Relaxed structures from a DFT study of SiMe(NMe2)3 adsorbed on hydroxylated α-Al2O3(0001), with 15.3 bridging OH per nm²

They can include metastable forms and reference structures, such as a clean host or a free molecule. Learned potentials proposed many of the starting structures, and made any amorphous part.

The free adsorbate (C7H21N3Si), relaxed in r2SCAN+rVV10:
32
C7H21N3Si
Si -0.476 -0.225 -0.128
C -2.118 -0.998 -0.57
H -2.385 -1.792 0.129
H -2.096 -1.436 -1.57
H -2.923 -0.261 -0.553
C 0.684 -2.701 0.333
N 0.77 -1.401 -0.296
C 2.107 -1.079 -0.741
H 0.993 -3.495 -0.359
H 1.329 -2.774 1.222
H -0.338 -2.91 0.648
H 2.464 -1.814 -1.474
H 2.832 -1.071 0.089
H 2.122 -0.096 -1.211
C -0.249 0.966 -2.622
N -0.17 1.1 -1.184
C 0.525 2.298 -0.77
H -0.779 1.817 -3.069
H 0.747 0.92 -3.09
H -0.784 0.057 -2.896
H 1.561 2.331 -1.143
H 0.018 3.196 -1.146
H 0.557 2.359 0.318
C -1.59 1.195 1.977
N -0.531 0.334 1.5
C 0.611 0.304 2.386
H -1.258 2.24 2.085
H -1.954 0.866 2.959
H -2.434 1.187 1.287
H 1.059 1.301 2.523
H 0.325 -0.062 3.381
H 1.38 -0.359 1.989

A slab (Al49C7H42N3O84Si), relaxed in r2SCAN+rVV10 with the first 35 atoms held:
186
Lattice="12.5758 0 0 -6.2879 10.891 0 0 0 28" pbc="T T F"
Al 0.001 0 5
Al 8.085 1.556 5
Al 3.594 3.112 5
Al -0.897 4.668 5
Al 7.187 6.224 5
Al 2.696 7.78 5
Al -1.796 9.335 5
O 11.002 0.59 5.137
O 1.299 1.069 5.137
O 3.871 1.453 5.137
O 6.511 2.146 5.137
O 9.383 2.625 5.137
O -0.621 3.009 5.137
O 2.019 3.702 5.137
O 4.892 4.181 5.137
O 7.464 4.565 5.137
O -2.472 5.258 5.137
O 0.401 5.737 5.137
O 2.972 6.121 5.137
O 5.612 6.814 5.137
O -4.091 7.293 5.137
O -1.519 7.677 5.137
O 1.121 8.369 5.137
O 3.994 8.848 5.137
O 6.565 9.233 5.137
O -3.37 9.925 5.137
O -0.498 10.404 5.137
O 2.074 10.789 5.137
Al 5.391 1.038 6.002
Al 0.899 2.594 6.002
Al 8.984 4.149 6.002
Al 4.492 5.705 6.002
Al 0.001 7.261 6.002
Al -4.49 8.817 6.002
Al 3.594 10.373 6.002
Al 2.696 0.519 6.28
Al 10.78 2.075 6.281
Al 6.289 3.631 6.281
Al 1.797 5.187 6.282
Al -2.694 6.742 6.281
Al 5.39 8.298 6.281
Al 0.899 9.854 6.28
O 4.275 0.066 7.279
O 6.789 0.56 7.277
O 9.598 0.933 7.279
O -0.217 1.621 7.281
O 2.297 2.115 7.277
O 5.106 2.489 7.278
O 7.869 3.178 7.28
O 10.383 3.672 7.28
O 0.614 4.045 7.279
O 3.376 4.733 7.28
O 5.891 5.227 7.277
O 8.7 5.601 7.28
O -1.115 6.289 7.282
O 1.398 6.783 7.278
O 4.208 7.156 7.279
O 6.97 7.845 7.282
O -3.092 8.338 7.278
O -0.283 8.713 7.278
O 2.479 9.4 7.281
O 4.992 9.894 7.279
O -4.775 10.268 7.279
Al 8.087 1.555 8.149
Al 3.593 3.112 8.15
Al -1.794 9.334 8.146
Al 0.002 -0.001 8.151
Al -0.895 4.668 8.156
Al 7.187 6.221 8.151
Al 2.696 7.777 8.153
Al 5.387 1.04 8.608
Al 0.897 2.597 8.612
Al 8.983 4.152 8.611
Al 4.485 5.707 8.613
Al -0.001 7.26 8.613
Al -4.495 8.817 8.611
Al 3.591 10.371 8.611
O 8.361 0.122 9.463
O 11.185 0.477 9.47
O 1.111 0.964 9.466
O 3.868 1.676 9.46
O 6.696 2.033 9.466
O 9.197 2.521 9.465
O -0.62 3.232 9.466
O 2.2 3.589 9.471
O 4.708 4.075 9.461
O 7.464 4.788 9.464
O -2.288 5.144 9.474
O 0.212 5.632 9.47
O 2.967 6.344 9.462
O 5.797 6.7 9.469
O 8.299 7.188 9.467
O -1.521 7.902 9.463
O 1.302 8.261 9.468
O 3.808 8.743 9.468
O 6.563 9.456 9.466
O -3.189 9.814 9.465
O -0.685 10.303 9.462
Al 2.695 0.519 10.382
Al 10.78 2.075 10.38
Al 6.29 3.629 10.382
Al 1.792 5.186 10.413
Al -2.692 6.741 10.386
Al 5.39 8.296 10.39
Al 0.898 9.853 10.382
Al 12.554 0.019 10.723
Al 8.064 1.577 10.72
Al 3.572 3.132 10.716
Al -0.912 4.688 10.732
Al 7.165 6.243 10.723
Al 2.672 7.792 10.724
Al -1.824 9.357 10.712
O 6.944 0.444 11.615
H 4.819 0.605 11.641
O 9.606 1.101 11.569
O -0.417 1.548 11.626
O 2.451 1.998 11.607
H 0.336 2.165 11.63
O 5.117 2.649 11.558
O 7.663 3.097 11.629
O -2.042 3.551 11.616
O 0.617 4.232 11.598
O 3.179 4.652 11.613
O 6.044 5.107 11.614
H 3.92 5.28 11.615
O 8.707 5.768 11.572
O -1.32 6.217 11.632
O 1.553 6.671 11.607
H -0.557 6.821 11.642
O 4.22 7.319 11.562
O 6.766 7.764 11.632
O -2.944 8.225 11.61
O -0.287 8.895 11.573
O 2.28 9.325 11.623
O 5.144 9.779 11.617
H 3.036 9.938 11.635
O -4.768 10.436 11.568
O -2.219 10.878 11.626
H 8.416 3.712 11.652
H 7.521 8.377 11.651
H 7.363 0.158 12.431
H 2.857 1.701 12.425
H -1.615 3.233 12.416
H 6.451 4.812 12.432
H -2.531 7.935 12.427
H 5.545 9.479 12.435
H 9.765 1.378 12.471
H 5.293 2.908 12.462
H 0.766 4.53 12.507
H 8.866 6.046 12.474
H 1.889 6.449 12.487
H 4.372 7.537 12.482
H -0.185 9.242 12.459
H -4.6 10.698 12.472
H 1.346 8.621 13.665
H 0.373 2.679 13.834
H 4.123 5.245 13.786
H 0.253 7.269 13.925
H -1.268 4.571 14.026
H 4.385 3.561 14.23
H 3.548 8.573 14.249
H 2.047 2.969 14.296
C 1.054 7.85 14.383
C 1.013 3.148 14.589
C 4.377 4.593 14.619
N 2.218 7.004 14.644
N 0.75 4.585 14.655
C -0.667 4.831 14.905
H 5.396 4.823 14.962
C 3.356 7.829 15.033
H -0.854 5.885 15.11
H 4.248 7.218 15.17
H 0.675 8.338 15.296
H 0.822 2.642 15.55
Si 1.927 5.539 15.534
N 3.43 4.736 15.703
H -1.04 4.251 15.763
H 3.181 8.386 15.967
H 3.656 2.778 16.481
C 3.71 3.831 16.797
H 4.72 4.003 17.191
C 1.251 5.912 17.24
H 0.417 6.615 17.172
H 3.003 3.974 17.614
H 0.873 5.024 17.752
H 2.012 6.371 17.876

A slab (Al49C7H42N3O84Si), relaxed in r2SCAN+rVV10 with the first 35 atoms held:
186
Lattice="12.5758 0 0 -6.2879 10.891 0 0 0 28" pbc="T T F"
Al 0.001 0 5
Al 8.085 1.556 5
Al 3.594 3.112 5
Al -0.897 4.668 5
Al 7.187 6.224 5
Al 2.696 7.78 5
Al -1.796 9.335 5
O 11.002 0.59 5.137
O 1.299 1.069 5.137
O 3.871 1.453 5.137
O 6.511 2.146 5.137
O 9.383 2.625 5.137
O -0.621 3.009 5.137
O 2.019 3.702 5.137
O 4.892 4.181 5.137
O 7.464 4.565 5.137
O -2.472 5.258 5.137
O 0.401 5.737 5.137
O 2.972 6.121 5.137
O 5.612 6.814 5.137
O -4.091 7.293 5.137
O -1.519 7.677 5.137
O 1.121 8.369 5.137
O 3.994 8.848 5.137
O 6.565 9.233 5.137
O -3.37 9.925 5.137
O -0.498 10.404 5.137
O 2.074 10.789 5.137
Al 5.391 1.038 6.002
Al 0.899 2.594 6.002
Al 8.984 4.149 6.002
Al 4.492 5.705 6.002
Al 0.001 7.261 6.002
Al -4.49 8.817 6.002
Al 3.594 10.373 6.002
Al 2.695 0.519 6.281
Al 10.78 2.075 6.281
Al 6.288 3.631 6.282
Al 1.798 5.187 6.281
Al -2.694 6.742 6.28
Al 5.39 8.298 6.281
Al 0.899 9.854 6.28
O 4.275 0.066 7.281
O 6.789 0.559 7.278
O 9.598 0.933 7.279
O -0.216 1.621 7.28
O 2.297 2.115 7.279
O 5.106 2.489 7.28
O 7.868 3.177 7.281
O 10.381 3.671 7.278
O 0.615 4.045 7.278
O 3.377 4.733 7.281
O 5.89 5.227 7.279
O 8.699 5.601 7.279
O -1.115 6.289 7.279
O 1.4 6.783 7.278
O 4.208 7.156 7.279
O 6.97 7.845 7.281
O -3.092 8.338 7.277
O -0.283 8.712 7.278
O 2.479 9.401 7.281
O 4.992 9.894 7.279
O -4.775 10.268 7.279
Al -0.897 4.666 8.148
Al -1.795 9.334 8.148
Al 0.001 -0.001 8.151
Al 8.086 1.554 8.151
Al 3.594 3.111 8.155
Al 7.187 6.222 8.152
Al 2.697 7.778 8.151
Al 5.385 1.039 8.612
Al 0.897 2.593 8.611
Al 8.979 4.15 8.611
Al 4.489 5.705 8.613
Al -0.001 7.262 8.609
Al -4.494 8.818 8.612
Al 3.592 10.373 8.612
O 8.361 0.122 9.465
O 11.186 0.478 9.466
O 1.112 0.961 9.465
O 3.867 1.677 9.467
O 6.693 2.033 9.47
O 9.196 2.521 9.466
O -0.623 3.232 9.462
O 2.203 3.59 9.468
O 4.704 4.077 9.47
O 7.461 4.789 9.465
O -2.289 5.146 9.466
O 0.213 5.634 9.462
O 2.97 6.344 9.465
O 5.796 6.702 9.471
O 8.297 7.188 9.466
O -1.52 7.899 9.46
O 1.305 8.257 9.468
O 3.806 8.742 9.465
O 6.565 9.455 9.466
O -3.188 9.812 9.469
O -0.682 10.298 9.463
Al 2.693 0.515 10.396
Al 10.78 2.072 10.384
Al 6.288 3.631 10.389
Al 1.797 5.185 10.384
Al -2.695 6.741 10.382
Al 5.39 8.297 10.391
Al 0.901 9.853 10.385
Al 12.561 0.014 10.721
Al 8.062 1.577 10.723
Al 3.568 3.128 10.729
Al -0.922 4.689 10.717
Al 7.164 6.247 10.725
Al 2.673 7.799 10.723
Al -1.816 9.353 10.714
O 6.939 0.443 11.613
H 4.828 0.609 11.623
O 9.604 1.104 11.574
O -0.415 1.546 11.619
O 2.433 2.001 11.601
H 0.344 2.155 11.609
O 5.113 2.656 11.572
O 7.662 3.098 11.63
O -2.045 3.556 11.608
H 8.415 3.714 11.648
O 0.618 4.218 11.561
O 3.168 4.651 11.634
O 6.041 5.112 11.613
O 8.706 5.768 11.567
O -1.321 6.21 11.627
O 1.548 6.666 11.611
H -0.566 6.823 11.647
O 4.213 7.323 11.571
O 6.762 7.767 11.633
O -2.938 8.219 11.605
O -0.276 8.878 11.567
O 2.272 9.322 11.629
O 5.131 9.782 11.595
H 3.028 9.933 11.649
O -4.768 10.445 11.59
O -2.209 10.88 11.612
H 3.922 5.265 11.654
H 7.508 8.39 11.66
H 7.342 0.153 12.434
H -1.652 3.284 12.441
H 6.44 4.824 12.438
H 1.948 6.379 12.436
H -2.534 7.913 12.421
H 5.487 9.528 12.45
H 9.755 1.385 12.476
H 2.729 1.724 12.472
H 5.27 2.921 12.477
H 0.777 4.5 12.461
H 8.875 6.026 12.473
H 4.384 7.582 12.476
H -0.104 9.134 12.472
H -4.599 10.726 12.495
H 0.299 2.511 13.748
H -2.605 9.751 13.689
H 12.125 0.38 13.784
H 4.359 1.124 13.9
H 1.559 3.656 14.224
H -4.054 9.147 14.503
H 6.272 9.696 14.473
C 0.652 3.132 14.572
C -3.204 9.826 14.6
C 6.037 10.737 14.717
N 2.627 0.311 14.758
C 3.747 1.24 14.802
H -0.113 3.896 14.777
H 3.387 2.268 14.856
H 5.116 10.735 15.303
H -2.596 9.488 15.453
Si 1.163 0.63 15.64
H 4.41 1.07 15.667
N 0.91 2.33 15.748
H 2.31 3.647 16.656
C 1.367 3.119 16.871
H 0.622 3.879 17.138
N -5.017 10.849 17.221
H -2.923 10.789 17.256
H 11.773 -0.001 17.539
H 1.528 2.482 17.741
C -3.768 10.7 17.936
C -6.165 10.772 18.1
H -3.71 9.718 18.423
H 6.374 9.803 18.614
H 2.64 0.57 18.723
H 0.145 0.663 18.875

A slab (Al49C7H42N3O84Si), relaxed in r2SCAN+rVV10 with the first 35 atoms held:
186
Lattice="12.5758 0 0 -6.2879 10.891 0 0 0 28" pbc="T T F"
Al 0.001 0 5
Al 8.085 1.556 5
Al 3.594 3.112 5
Al -0.897 4.668 5
Al 7.187 6.224 5
Al 2.696 7.78 5
Al -1.796 9.335 5
O 11.002 0.59 5.137
O 1.299 1.069 5.137
O 3.871 1.453 5.137
O 6.511 2.146 5.137
O 9.383 2.625 5.137
O -0.621 3.009 5.137
O 2.019 3.702 5.137
O 4.892 4.181 5.137
O 7.464 4.565 5.137
O -2.472 5.258 5.137
O 0.401 5.737 5.137
O 2.972 6.121 5.137
O 5.612 6.814 5.137
O -4.091 7.293 5.137
O -1.519 7.677 5.137
O 1.121 8.369 5.137
O 3.994 8.848 5.137
O 6.565 9.233 5.137
O -3.37 9.925 5.137
O -0.498 10.404 5.137
O 2.074 10.789 5.137
Al 5.391 1.038 6.002
Al 0.899 2.594 6.002
Al 8.984 4.149 6.002
Al 4.492 5.705 6.002
Al 0.001 7.261 6.002
Al -4.49 8.817 6.002
Al 3.594 10.373 6.002
Al 2.696 0.519 6.281
Al 10.78 2.075 6.281
Al 6.289 3.631 6.281
Al 1.797 5.187 6.282
Al -2.694 6.743 6.281
Al 5.39 8.298 6.282
Al 0.899 9.854 6.281
O 4.276 0.065 7.28
O 6.789 0.559 7.279
O 9.598 0.933 7.28
O -0.217 1.621 7.282
O 2.297 2.115 7.278
O 5.107 2.489 7.278
O 7.869 3.177 7.282
O 10.382 3.67 7.279
O 0.614 4.044 7.279
O 3.376 4.733 7.281
O 5.89 5.226 7.278
O 8.699 5.6 7.279
O -1.115 6.289 7.281
O 1.398 6.783 7.279
O 4.207 7.156 7.281
O 6.97 7.845 7.281
O -3.092 8.338 7.278
O -0.283 8.712 7.279
O 2.479 9.401 7.281
O 4.992 9.894 7.28
O -4.775 10.268 7.279
Al 3.594 3.11 8.149
Al -1.795 9.334 8.149
Al 8.087 1.554 8.152
Al -0.897 4.667 8.151
Al 7.186 6.221 8.151
Al 2.695 7.778 8.155
Al -6.287 10.89 8.153
Al 5.389 1.039 8.61
Al 0.896 2.594 8.612
Al 8.98 4.149 8.612
Al 4.486 5.707 8.613
Al -0.001 7.261 8.612
Al -4.495 8.817 8.611
Al 3.591 10.372 8.614
O 8.361 0.121 9.466
O 11.185 0.478 9.471
O 1.11 0.963 9.465
O 3.869 1.676 9.459
O 6.695 2.034 9.469
O 9.197 2.52 9.468
O -0.621 3.231 9.469
O 2.198 3.589 9.473
O 4.706 4.075 9.465
O 7.462 4.788 9.466
O -2.291 5.143 9.468
O 0.212 5.629 9.464
O 2.965 6.343 9.466
O 5.797 6.701 9.467
O 8.298 7.188 9.466
O -1.521 7.901 9.463
O 1.304 8.259 9.469
O 3.805 8.743 9.47
O 6.563 9.455 9.465
O -3.187 9.813 9.466
O -0.684 10.301 9.465
Al 2.695 0.517 10.381
Al 10.78 2.072 10.389
Al 6.289 3.629 10.389
Al 1.793 5.184 10.399
Al -2.695 6.741 10.382
Al 5.39 8.297 10.391
Al 0.9 9.853 10.387
Al 12.554 0.02 10.726
Al 8.063 1.577 10.724
Al 3.572 3.13 10.715
Al -0.918 4.683 10.719
Al 7.164 6.244 10.722
Al 2.673 7.796 10.731
Al -1.82 9.357 10.719
O 6.94 0.443 11.613
H 4.822 0.601 11.648
O 9.603 1.101 11.572
O -0.42 1.542 11.634
O 2.45 1.994 11.599
O 5.111 2.655 11.568
O 7.661 3.098 11.631
O -2.04 3.554 11.618
O 0.614 4.23 11.6
O 3.178 4.655 11.619
O 6.039 5.112 11.613
H 3.926 5.277 11.617
O 8.706 5.769 11.572
O -1.317 6.216 11.613
O 1.531 6.673 11.596
H -0.556 6.824 11.603
O 4.219 7.319 11.558
O 6.764 7.764 11.63
O -2.945 8.224 11.608
O -0.281 8.886 11.57
O 2.271 9.318 11.637
O 5.139 9.779 11.61
O -4.767 10.434 11.568
O -2.22 10.878 11.627
H 0.333 2.157 11.662
H 8.413 3.713 11.656
H 7.515 8.382 11.651
H 3.028 9.928 11.658
H 7.344 0.157 12.436
H 2.853 1.689 12.415
H -1.618 3.255 12.428
H 6.433 4.826 12.44
H -2.552 7.946 12.438
H 5.517 9.489 12.443
H 9.767 1.37 12.476
H 5.276 2.908 12.476
H 0.733 4.571 12.492
H 8.857 6.05 12.474
H 1.79 6.426 12.488
H 4.395 7.5 12.481
H -0.122 9.172 12.469
H -4.599 10.693 12.474
H 2.672 3.632 13.701
H -0.553 7.283 13.702
H -1.237 5.022 13.875
H 3.601 5.718 13.856
H 1.491 2.435 14.235
C 2.391 2.993 14.541
H 3.132 7.302 14.498
H 0.918 7.856 14.501
C 0.055 7.194 14.606
H 3.195 2.255 14.696
C -0.651 4.9 14.793
N 0.483 5.813 14.772
C 3.364 6.268 14.771
H -0.304 3.867 14.859
H 4.264 6.286 15.388
H -0.544 7.553 15.458
H -1.331 5.082 15.641
N 2.167 3.77 15.74
Si 1.934 5.472 15.665
H 0.81 2.425 16.665
C 1.75 2.964 16.865
H 2.51 2.21 17.107
N 1.813 6.119 17.256
H -0.281 6.195 17.257
H 3.881 6.047 17.608
H 1.601 3.588 17.747
C 0.553 6.259 17.954
C 2.946 6.169 18.155
H 0.494 7.229 18.465
H 0.412 5.479 18.72
H 2.986 7.13 18.684
H 2.902 5.377 18.919

A slab (Al49C7H42N3O84Si), relaxed in r2SCAN+rVV10 with the first 35 atoms held:
186
Lattice="12.5758 0 0 -6.2879 10.891 0 0 0 28" pbc="T T F"
Al 0.001 0 5
Al 8.085 1.556 5
Al 3.594 3.112 5
Al -0.897 4.668 5
Al 7.187 6.224 5
Al 2.696 7.78 5
Al -1.796 9.335 5
O 11.002 0.59 5.137
O 1.299 1.069 5.137
O 3.871 1.453 5.137
O 6.511 2.146 5.137
O 9.383 2.625 5.137
O -0.621 3.009 5.137
O 2.019 3.702 5.137
O 4.892 4.181 5.137
O 7.464 4.565 5.137
O -2.472 5.258 5.137
O 0.401 5.737 5.137
O 2.972 6.121 5.137
O 5.612 6.814 5.137
O -4.091 7.293 5.137
O -1.519 7.677 5.137
O 1.121 8.369 5.137
O 3.994 8.848 5.137
O 6.565 9.233 5.137
O -3.37 9.925 5.137
O -0.498 10.404 5.137
O 2.074 10.789 5.137
Al 5.391 1.038 6.002
Al 0.899 2.594 6.002
Al 8.984 4.149 6.002
Al 4.492 5.705 6.002
Al 0.001 7.261 6.002
Al -4.49 8.817 6.002
Al 3.594 10.373 6.002
Al 2.696 0.519 6.28
Al 10.779 2.075 6.281
Al 6.289 3.631 6.281
Al 1.797 5.187 6.28
Al -2.694 6.743 6.281
Al 5.39 8.298 6.281
Al 0.898 9.854 6.282
O 4.275 0.066 7.279
O 6.789 0.56 7.279
O 9.596 0.933 7.281
O -0.218 1.621 7.279
O 2.297 2.115 7.276
O 5.108 2.489 7.278
O 7.868 3.177 7.283
O 10.381 3.671 7.279
O 0.614 4.045 7.279
O 3.378 4.732 7.279
O 5.892 5.227 7.279
O 8.7 5.6 7.28
O -1.115 6.289 7.28
O 1.399 6.783 7.278
O 4.209 7.156 7.278
O 6.971 7.844 7.282
O -3.092 8.338 7.277
O -0.284 8.712 7.28
O 2.477 9.4 7.282
O 4.991 9.894 7.278
O -4.776 10.268 7.277
Al 3.595 3.109 8.148
Al 2.696 7.777 8.149
Al 6.288 10.889 8.148
Al 8.085 1.555 8.155
Al -0.898 4.668 8.152
Al 7.19 6.222 8.152
Al -1.796 9.335 8.152
Al 5.389 1.036 8.611
Al 0.893 2.594 8.608
Al 8.982 4.151 8.614
Al 4.493 5.705 8.609
Al -0.005 7.264 8.613
Al -4.493 8.815 8.611
Al 3.586 10.374 8.613
O 8.357 0.119 9.471
O 11.182 0.478 9.469
O 1.108 0.965 9.46
O 3.869 1.677 9.46
O 6.693 2.032 9.472
O 9.196 2.52 9.47
O -0.623 3.232 9.463
O 2.204 3.588 9.463
O 4.706 4.076 9.465
O 7.463 4.788 9.467
O -2.288 5.147 9.473
O 0.214 5.631 9.462
O 2.974 6.343 9.456
O 5.798 6.7 9.469
O 8.3 7.189 9.471
O -1.523 7.899 9.467
O 1.302 8.255 9.475
O 3.807 8.742 9.465
O 6.561 9.455 9.461
O -3.188 9.813 9.46
O -0.686 10.3 9.464
Al 2.691 0.514 10.375
Al 10.78 2.076 10.388
Al 6.29 3.628 10.386
Al 1.799 5.182 10.371
Al -2.691 6.745 10.406
Al 5.392 8.296 10.383
Al 0.89 9.848 10.405
Al 12.548 0.021 10.717
Al 8.062 1.572 10.729
Al 3.57 3.128 10.717
Al -0.918 4.691 10.723
Al 7.167 6.243 10.723
Al 2.676 7.797 10.716
Al -1.818 9.352 10.723
O 6.937 0.445 11.618
H 4.81 0.607 11.62
O 9.606 1.1 11.573
O -0.422 1.541 11.628
O 2.441 1.998 11.603
H 0.333 2.155 11.646
O 5.11 2.656 11.571
O 7.661 3.097 11.633
O -2.041 3.556 11.614
O 0.626 4.207 11.563
O 3.174 4.65 11.626
O 6.043 5.11 11.615
H 3.931 5.26 11.642
O 8.706 5.765 11.575
O -1.315 6.208 11.636
O 1.563 6.65 11.6
O 4.218 7.32 11.566
O 6.769 7.769 11.629
O -2.944 8.228 11.613
H 7.525 8.382 11.624
O -0.286 8.902 11.589
O 2.281 9.316 11.63
O 5.141 9.776 11.611
H 3.033 9.932 11.642
O -4.775 10.436 11.557
O -2.229 10.881 11.615
H 8.415 3.711 11.654
H -0.579 6.843 11.658
H 2.85 1.704 12.42
H -1.637 3.266 12.435
H 6.454 4.819 12.433
H 1.994 6.319 12.392
H 5.552 9.487 12.43
H 7.302 0.137 12.452
H 9.767 1.367 12.478
H 5.264 2.947 12.469
H 0.795 4.471 12.466
H 8.885 6.051 12.47
H 4.384 7.586 12.47
H -2.582 8.061 12.492
H -0.191 9.201 12.505
H -4.615 10.71 12.459
H 1.459 7.938 13.638
H 5.401 0.72 13.724
H -4.376 8.775 13.819
H -0.158 7.333 13.955
H 3.915 1.55 14.197
H 2.123 10.078 14.194
H -3.579 10.3 14.237
H -3.341 6.679 14.418
C 0.655 7.927 14.374
C 4.89 1.188 14.563
C -3.78 9.286 14.583
N 0.221 9.305 14.605
N -2.52 8.581 14.791
H 5.462 2.074 14.879
C 1.368 10.128 14.986
H 7.355 0.275 15.127
C -2.761 7.202 15.189
H -1.825 6.658 15.316
H 1.023 7.442 15.295
H -4.386 9.345 15.502
Si -1.229 9.477 15.554
N 4.728 0.264 15.662
H 1.845 9.783 15.917
H -3.334 7.126 16.126
H 2.94 1.103 16.426
C 3.957 0.831 16.747
H 4.434 1.743 17.127
H -0.555 7.785 17.231
C -0.967 8.796 17.278
H 3.872 0.13 17.577
H -0.261 9.412 17.841
H -1.892 8.732 17.856

The free adsorbate (C7H21N3Si), relaxed in r2SCAN+rVV10:
32
C7H21N3Si
Si -0.091 0.087 0.435
C -0.612 0.609 2.154
H -0.938 -0.219 2.787
H -1.431 1.329 2.106
H 0.223 1.105 2.655
C -1.105 -1.662 -1.424
N -1.334 -0.92 -0.202
C -2.733 -0.837 0.147
H -1.502 -2.682 -1.341
H -1.587 -1.193 -2.296
H -0.037 -1.734 -1.631
H -3.162 -1.84 0.274
H -3.329 -0.327 -0.627
H -2.868 -0.296 1.082
C 1.233 2.376 -0.39
N 0.169 1.423 -0.624
C -0.869 1.946 -1.484
H 1.727 2.654 -1.331
H 0.864 3.305 0.07
H 1.987 1.947 0.271
H -1.341 2.85 -1.069
H -0.462 2.216 -2.467
H -1.648 1.198 -1.636
C 1.72 -1.658 1.575
N 1.434 -0.702 0.527
C 2.377 -0.787 -0.567
H 2.727 -1.502 1.984
H 1.669 -2.695 1.212
H 1.009 -1.558 2.396
H 3.394 -0.547 -0.228
H 2.413 -1.799 -1
H 2.104 -0.088 -1.357
